Relaxed structures from a DFT study of RuO4 adsorbed on bare RuO2(110)

They can include metastable forms and reference structures, such as a clean host or a free molecule. Learned potentials proposed many of the starting structures, and made any amorphous part.

A slab (O76Ru37, net moment 11.4 μB), relaxed in r2SCAN+rVV10 with the first 36 atoms held:
113
Lattice="11.253 0 0 -4.1649 10.4539 0 0 0 26" pbc="T T F"
O 0 0 5
O 8.683 1.742 5
O 6.114 3.484 5
O 3.544 5.227 5
O 0.975 6.969 5
O -1.594 8.711 5
O 2.367 0.725 6.229
Ru 4.341 0.871 6.229
Ru 9.967 0.871 6.229
O 6.316 1.017 6.229
O -0.202 2.467 6.229
Ru 1.772 2.613 6.229
Ru 7.398 2.613 6.229
O 3.747 2.759 6.229
O 8.481 4.21 6.229
Ru -0.797 4.356 6.229
Ru 4.829 4.356 6.229
O 1.177 4.501 6.229
O 5.911 5.952 6.229
Ru 2.26 6.098 6.229
Ru 7.886 6.098 6.229
O -1.392 6.244 6.229
O 3.342 7.694 6.229
Ru -0.31 7.84 6.229
Ru 5.316 7.84 6.229
O 7.29 7.986 6.229
O 0.773 9.436 6.229
Ru -2.879 9.582 6.229
Ru 2.747 9.582 6.229
O 4.721 9.728 6.229
O 0 0 7.457
O 8.683 1.742 7.457
O 6.114 3.484 7.457
O 3.544 5.227 7.457
O 0.975 6.969 7.457
O -1.594 8.711 7.457
O 4.342 0.87 8.1
O 1.771 2.615 8.102
O -0.802 4.357 8.109
O 7.89 6.094 8.109
O 5.318 7.839 8.102
O 2.746 9.582 8.1
Ru 5.626 -0.001 9.326
Ru 3.056 1.742 9.32
Ru 0.474 3.493 9.333
Ru 6.614 6.959 9.333
Ru 4.032 8.71 9.32
Ru 0 -0.001 9.414
O 1.974 0.147 9.374
O 6.708 1.594 9.378
Ru 8.683 1.74 9.414
O -0.596 1.888 9.376
O 4.137 3.338 9.373
Ru 6.112 3.483 9.414
O 8.087 3.629 9.382
O 1.568 5.081 9.377
Ru 3.544 5.226 9.414
Ru 9.17 5.225 9.353
O 5.519 5.371 9.376
O -1 6.823 9.384
Ru 0.975 6.97 9.415
O 2.95 7.115 9.375
O 7.685 8.564 9.377
Ru -1.595 8.712 9.415
O 0.38 8.858 9.379
O 5.114 10.305 9.373
O 4.342 0.871 10.569
O 1.771 2.615 10.557
O -0.793 4.351 10.588
O 7.88 6.101 10.588
O 5.318 7.84 10.557
O 2.747 9.583 10.569
O 0 0 11.336
O 8.684 1.727 11.332
O 6.1 3.479 11.332
O 3.545 5.227 11.336
O 0.986 6.976 11.335
O -1.593 8.724 11.334
Ru 4.343 0.872 12.42
Ru 1.775 2.613 12.406
Ru 5.315 7.843 12.406
Ru 2.747 9.584 12.42
O 8.485 4.216 12.495
Ru -0.799 4.359 12.52
Ru 7.89 6.098 12.52
O -1.396 6.238 12.53
O 2.38 0.745 12.622
O 6.305 1 12.629
O -0.174 2.474 12.585
Ru 7.406 2.624 12.635
O 3.736 2.743 12.624
O 1.182 4.477 12.59
O 5.908 5.98 12.585
O 3.355 7.714 12.622
Ru -0.313 7.836 12.643
O 7.266 7.981 12.59
O 0.786 9.457 12.627
O 4.71 9.712 12.624
Ru 9.977 0.878 12.661
Ru 4.832 4.367 12.661
Ru 2.259 6.09 12.661
Ru -2.887 9.579 12.661
O 0.001 0.003 13.776
O 8.693 1.755 13.755
O 6.123 3.498 13.755
O 3.547 5.229 13.776
O 0.973 6.959 13.758
O -1.604 8.706 13.758
O -0.915 4.379 14.477
O 7.952 5.997 14.477
Ru -1.999 5.349 15.531
O -1.113 6.657 16.119
O 8.549 4.31 16.653

A slab (O76Ru37, net moment 11.4 μB), relaxed in r2SCAN+rVV10 with the first 36 atoms held:
113
Lattice="11.253 0 0 -4.1649 10.4539 0 0 0 26" pbc="T T F"
O 0 0 5
O 8.683 1.742 5
O 6.114 3.484 5
O 3.544 5.227 5
O 0.975 6.969 5
O -1.594 8.711 5
O 2.367 0.725 6.229
Ru 4.341 0.871 6.229
Ru 9.967 0.871 6.229
O 6.316 1.017 6.229
O -0.202 2.467 6.229
Ru 1.772 2.613 6.229
Ru 7.398 2.613 6.229
O 3.747 2.759 6.229
O 8.481 4.21 6.229
Ru -0.797 4.356 6.229
Ru 4.829 4.356 6.229
O 1.177 4.501 6.229
O 5.911 5.952 6.229
Ru 2.26 6.098 6.229
Ru 7.886 6.098 6.229
O -1.392 6.244 6.229
O 3.342 7.694 6.229
Ru -0.31 7.84 6.229
Ru 5.316 7.84 6.229
O 7.29 7.986 6.229
O 0.773 9.436 6.229
Ru -2.879 9.582 6.229
Ru 2.747 9.582 6.229
O 4.721 9.728 6.229
O 0 0 7.457
O 8.683 1.742 7.457
O 6.114 3.484 7.457
O 3.544 5.227 7.457
O 0.975 6.969 7.457
O -1.594 8.711 7.457
O 4.342 0.87 8.1
O 1.771 2.615 8.102
O -0.802 4.357 8.109
O 7.89 6.094 8.109
O 5.318 7.839 8.102
O 2.746 9.583 8.1
Ru 5.627 0 9.326
Ru 3.056 1.743 9.32
Ru 0.474 3.493 9.333
Ru 6.614 6.96 9.333
Ru 4.033 8.71 9.32
Ru 0.001 -0.001 9.414
O 1.975 0.147 9.374
O 6.708 1.595 9.378
Ru 8.683 1.74 9.414
O -0.596 1.888 9.376
O 4.138 3.338 9.373
Ru 6.112 3.483 9.414
O 8.088 3.629 9.381
O 1.569 5.082 9.377
Ru 3.544 5.227 9.414
Ru 9.17 5.225 9.353
O 5.519 5.372 9.376
O -1 6.823 9.384
Ru 0.976 6.97 9.415
O 2.95 7.116 9.375
O 7.685 8.564 9.377
Ru -1.594 8.712 9.415
O 0.381 8.858 9.379
O 5.115 10.306 9.373
O 4.343 0.872 10.569
O 1.772 2.616 10.557
O -0.792 4.352 10.588
O 7.881 6.101 10.588
O 5.319 7.84 10.557
O 2.748 9.584 10.569
O 0.001 0.001 11.336
O 8.684 1.727 11.332
O 6.1 3.479 11.331
O 3.545 5.228 11.336
O 0.986 6.976 11.334
O -1.592 8.725 11.334
Ru 4.344 0.873 12.42
Ru 1.776 2.614 12.406
Ru 5.316 7.844 12.406
Ru 2.749 9.586 12.42
O 8.487 4.217 12.494
Ru -0.797 4.361 12.52
Ru 7.891 6.099 12.52
O -1.395 6.239 12.531
O 2.382 0.746 12.622
O 6.306 1.001 12.629
O -0.173 2.475 12.585
Ru 7.407 2.625 12.635
O 3.737 2.744 12.624
O 1.183 4.478 12.59
O 5.909 5.982 12.585
O 3.356 7.715 12.622
Ru -0.312 7.837 12.643
O 7.267 7.983 12.59
O 0.787 9.458 12.627
O 4.711 9.713 12.624
Ru 9.979 0.879 12.661
Ru 4.834 4.368 12.661
Ru 2.26 6.091 12.661
Ru -2.886 9.58 12.661
O 0.003 0.004 13.776
O 8.694 1.757 13.755
O 6.124 3.5 13.755
O 3.548 5.23 13.776
O 0.974 6.96 13.758
O -1.603 8.707 13.758
O -0.915 4.378 14.476
O 7.952 5.997 14.477
Ru -1.996 5.352 15.529
O -1.107 6.66 16.11
O 8.554 4.315 16.655

A slab (O76Ru37, net moment 5.3 μB), relaxed in rev-vdW-DF2 with the first 36 atoms held:
113
Lattice="11.316 0 0 -4.1882 10.5124 0 0 0 26.1456" pbc="T T F"
O 0 0 5.028
O 8.732 1.752 5.028
O 6.148 3.503 5.028
O 3.564 5.256 5.028
O 0.981 7.008 5.028
O -1.603 8.76 5.028
O 2.38 0.729 6.264
Ru 4.365 0.876 6.264
Ru 10.023 0.876 6.264
O 6.351 1.023 6.264
O -0.203 2.481 6.264
Ru 1.782 2.628 6.264
Ru 7.439 2.628 6.264
O 3.768 2.775 6.264
O 8.528 4.234 6.264
Ru -0.802 4.38 6.264
Ru 4.856 4.38 6.264
O 1.184 4.526 6.264
O 5.944 5.985 6.264
Ru 2.273 6.132 6.264
Ru 7.93 6.132 6.264
O -1.4 6.279 6.264
O 3.361 7.737 6.264
Ru -0.312 7.884 6.264
Ru 5.346 7.884 6.264
O 7.331 8.031 6.264
O 0.777 9.489 6.264
Ru -2.895 9.636 6.264
Ru 2.762 9.636 6.264
O 4.747 9.783 6.264
O 0 0 7.499
O 8.732 1.752 7.499
O 6.148 3.503 7.499
O 3.564 5.256 7.499
O 0.981 7.008 7.499
O -1.603 8.76 7.499
O 4.367 0.876 8.156
O 1.783 2.631 8.158
O -0.807 4.382 8.166
O 7.934 6.128 8.166
O 5.349 7.886 8.158
O 2.762 9.638 8.157
Ru 5.66 0.002 9.374
O 1.982 0.141 9.424
O 6.753 1.615 9.43
Ru 3.075 1.754 9.368
O -0.602 1.893 9.424
O 4.167 3.368 9.425
Ru 0.48 3.511 9.379
O 8.129 3.644 9.428
O 1.582 5.119 9.428
Ru -2.095 5.255 9.395
O 5.546 5.397 9.424
O -0.999 6.87 9.435
Ru 6.649 7.001 9.379
O 2.962 7.149 9.424
O 7.735 8.62 9.428
Ru 4.056 8.761 9.368
O 0.378 8.901 9.429
O 5.15 10.374 9.425
Ru 0.002 0 9.454
Ru 8.734 1.751 9.452
Ru 6.147 3.506 9.452
Ru 3.564 5.258 9.455
Ru 0.982 7.01 9.455
Ru -1.602 8.762 9.455
O 4.37 0.881 10.601
O 1.784 2.635 10.593
O -0.792 4.384 10.627
O 7.93 6.142 10.627
O 5.352 7.889 10.593
O 2.765 9.641 10.601
O 0.008 0.006 11.386
O 8.744 1.745 11.379
O 6.138 3.512 11.379
O 3.567 5.266 11.386
O 0.992 7.018 11.384
O -1.599 8.775 11.384
Ru 4.374 0.89 12.476
Ru 1.792 2.639 12.466
O 8.541 4.252 12.493
Ru 5.353 7.897 12.466
Ru 2.772 9.649 12.476
O 2.403 0.767 12.63
O 6.346 1.015 12.616
O -0.165 2.507 12.611
O 3.759 2.764 12.631
Ru -0.794 4.395 12.579
O 1.193 4.506 12.626
O 5.955 6.03 12.611
Ru 7.942 6.144 12.579
O -1.402 6.276 12.584
O 3.387 7.772 12.63
O 7.309 8.032 12.626
O 0.803 9.528 12.626
O 4.741 9.771 12.631
Ru 10.039 0.896 12.7
Ru 7.454 2.648 12.669
Ru 4.869 4.401 12.7
Ru 2.279 6.136 12.701
Ru -0.304 7.896 12.684
Ru -2.895 9.643 12.701
O 0.008 0.015 13.792
O 8.738 1.772 13.77
O 6.165 3.517 13.77
O 3.576 5.269 13.791
O 0.99 7.025 13.773
O -1.592 8.776 13.773
O -0.972 4.349 14.522
O 7.965 5.963 14.523
Ru -2.016 5.37 15.594
O -1.099 6.723 16.063
O 8.639 4.396 16.814

A slab (O76Ru37, net moment 8.4 μB), relaxed in vdW-DF2 with the first 36 atoms held:
113
Lattice="11.6063 0 0 -4.2956 10.7821 0 0 0 26.8164" pbc="T T F"
O 0 0 5.157
O 8.956 1.797 5.157
O 6.306 3.593 5.157
O 3.655 5.391 5.157
O 1.006 7.188 5.157
O -1.644 8.985 5.157
O 2.441 0.748 6.425
Ru 4.477 0.898 6.425
Ru 10.28 0.898 6.425
O 6.514 1.049 6.425
O -0.208 2.545 6.425
Ru 1.828 2.695 6.425
Ru 7.63 2.695 6.425
O 3.865 2.846 6.425
O 8.747 4.342 6.425
Ru -0.822 4.493 6.425
Ru 4.981 4.493 6.425
O 1.214 4.642 6.425
O 6.097 6.139 6.425
Ru 2.331 6.29 6.425
Ru 8.134 6.29 6.425
O -1.436 6.44 6.425
O 3.447 7.936 6.425
Ru -0.32 8.086 6.425
Ru 5.483 8.086 6.425
O 7.519 8.237 6.425
O 0.797 9.732 6.425
Ru -2.969 9.883 6.425
Ru 2.833 9.883 6.425
O 4.869 10.034 6.425
O 0 0 7.691
O 8.956 1.797 7.691
O 6.306 3.593 7.691
O 3.655 5.391 7.691
O 1.006 7.188 7.691
O -1.644 8.985 7.691
O 4.479 0.897 8.368
O 1.828 2.696 8.369
O -0.828 4.494 8.378
O 8.137 6.285 8.378
O 5.484 8.086 8.369
O 2.832 9.884 8.368
Ru 5.803 0 9.622
Ru 3.152 1.797 9.615
Ru 0.489 3.601 9.627
Ru 9.457 5.389 9.646
Ru 6.821 7.178 9.627
Ru 4.159 8.984 9.615
O 2.034 0.147 9.667
O 6.923 1.651 9.673
Ru 8.957 1.794 9.695
O -0.617 1.944 9.668
O 4.271 3.448 9.666
Ru 6.303 3.594 9.695
O 8.338 3.738 9.674
O 1.619 5.245 9.67
Ru 3.655 5.391 9.696
O 5.69 5.537 9.668
O -1.028 7.042 9.678
Ru 1.006 7.188 9.698
O 3.04 7.334 9.667
O 7.929 8.836 9.669
Ru -1.645 8.986 9.697
O 0.388 9.13 9.673
O 5.278 10.634 9.666
Ru -4.295 10.781 9.696
O 4.479 0.9 10.887
O 1.826 2.699 10.879
O -0.815 4.489 10.911
O 8.128 6.295 10.912
O 5.487 8.086 10.879
O 2.834 9.884 10.887
O 0.003 0.001 11.673
O 8.962 1.785 11.668
O 6.293 3.595 11.668
O 3.656 5.394 11.674
O 1.017 7.193 11.671
O -1.645 8.997 11.671
Ru 4.481 0.904 12.806
Ru 1.83 2.7 12.793
O 8.754 4.351 12.847
Ru 5.486 8.09 12.793
Ru 2.837 9.888 12.806
Ru -0.823 4.501 12.91
Ru 8.142 6.292 12.91
O -1.441 6.433 12.898
O 2.457 0.782 12.974
Ru 10.295 0.905 13.04
O 6.503 1.032 12.957
O -0.173 2.562 12.958
Ru 7.638 2.706 12.99
O 3.846 2.827 12.974
Ru 4.982 4.508 13.04
O 1.218 4.613 12.965
O 6.1 6.178 12.958
Ru 2.336 6.283 13.041
O 3.473 7.963 12.974
Ru -0.318 8.089 12.999
O 7.49 8.229 12.965
O 0.816 9.762 12.961
Ru -2.978 9.886 13.041
O 4.859 10.009 12.974
O 8.965 1.802 14.117
O 6.307 3.604 14.117
O 1.016 7.188 14.12
O -1.649 8.995 14.12
O 0.002 0.005 14.173
O 3.66 5.395 14.173
O -0.98 4.51 14.915
O 8.208 6.15 14.915
Ru -2.061 5.518 16.015
O -1.143 6.872 16.565
O 8.846 4.487 17.205
